Relaxed crystal structures

YIn(BO3)2 (R-3), relaxed in r2SCAN+rVV10:
{"group": "R-3", "cell": {"a": 4.896, "c": 16.022}, "sites": [["Y", "3a", 0, 0, 0], ["In", "3b", 0, 0, 0.5], ["B", "6c", 0, 0, 0.245], ["O", "18f", 0.0095, 0.2857, 0.2469]]}

Ba2InTaO6 (Fm-3m), relaxed in r2SCAN+rVV10:
{"group": "Fm-3m", "cell": {"a": 8.282}, "sites": [["Ba", "8c", 0.25, 0.25, 0.25], ["In", "4a", 0, 0, 0], ["Ta", "4b", 0.5, 0.5, 0.5], ["O", "24e", 0.2601, 0, 0]]}
